Relaxed structures: Fm-3m HoS(100) on Fm-3m ScAs(100)

1 cell of HoS(100) on 1 of ScAs(100), with [01-1] along [011]; the film is strained by +0.2% and +0.2% in the plane and +0.2% along its normal. The learned potential PET-MAD placed the film on the substrate, for up to three pairs of terminations. DFT then relaxed up to 6 Å on each side of the interface, with the rest of the substrate held and the rest of the film rigid, and the same atoms of each slab alone.

The strained slab of Fm-3m HoS(100) alone (5 Ho and 5 S atoms), relaxed in r2SCAN+rVV10:
10
Lattice="3.868 0 0 0 3.868 0 0 0 25.6" pbc="T T F"
S 0.003 3.853 7.209
Ho 1.937 1.919 7.564
S 1.937 1.918 10.133
Ho 0.003 3.852 10.054
Ho 1.938 1.918 12.8
S 0.004 3.852 12.8
S 1.937 1.919 15.517
Ho 0.003 3.852 15.587
Ho 1.937 1.92 18.15
S 0.003 3.854 18.46
